Relaxed point defects in InTeLa2 (R-3m)

Each is one defect in a periodic cell, named by the atoms that it adds and removes. Nearby atoms may have rearranged, and its site needn't be the most stable one. Unless it was free, the lattice is the bulk crystal's, which may come from another functional.

One In vacancy (In11La24Te12), relaxed in r2SCAN+rVV10:
47
Lattice="-4.4174 -10.2015 8.1669 -4.4174 12.7518 -16.3337 2.2087 -21.6781 8.1669" pbc="T T T"
La -4.429 10.249 -14.351
Te -4.407 7.692 -12.3
La -4.389 5.117 -10.272
In -4.391 2.575 -8.182
In -2.209 6.376 -8.167
La -4.382 -7.685 -6.184
La -6.601 -3.811 -6.119
La -2.191 -3.817 -6.108
La -4.401 0.011 -6.108
La -2.197 3.809 -6.085
Te -4.416 -10.201 -4.118
Te -6.586 -6.387 -4.133
Te -2.206 -6.384 -4.129
Te -4.386 -2.532 -4.062
Te -2.203 1.269 -4.038
La -4.403 -12.745 -2.093
La -6.613 -8.917 -2.093
La -2.206 -8.925 -2.122
La -4.409 -5.119 -2.082
La -2.19 -1.264 -1.976
In -4.383 -15.292 -0.015
In -6.599 -11.461 -0.01
In -2.236 -11.43 0
In -4.39 -7.698 0
In -0.027 -7.666 0.01
In -2.244 -3.836 0.015
La -4.437 -17.864 1.976
La -2.217 -14.009 2.082
La -4.42 -10.203 2.122
La -0.013 -10.211 2.093
La -2.223 -6.382 2.093
Te -4.423 -20.397 4.038
Te -2.24 -16.596 4.062
Te -4.42 -12.744 4.129
Te -0.04 -12.741 4.133
Te -2.21 -8.927 4.118
La -4.429 -22.937 6.085
La -2.225 -19.139 6.108
La -4.435 -15.31 6.108
La -0.025 -15.317 6.119
La -2.244 -11.443 6.184
In -2.235 -21.703 8.182
In 0.022 -17.89 8.167
In -2.23 -13.99 8.167
La -2.237 -24.245 10.272
Te -2.219 -26.819 12.3
La -2.197 -29.377 14.351
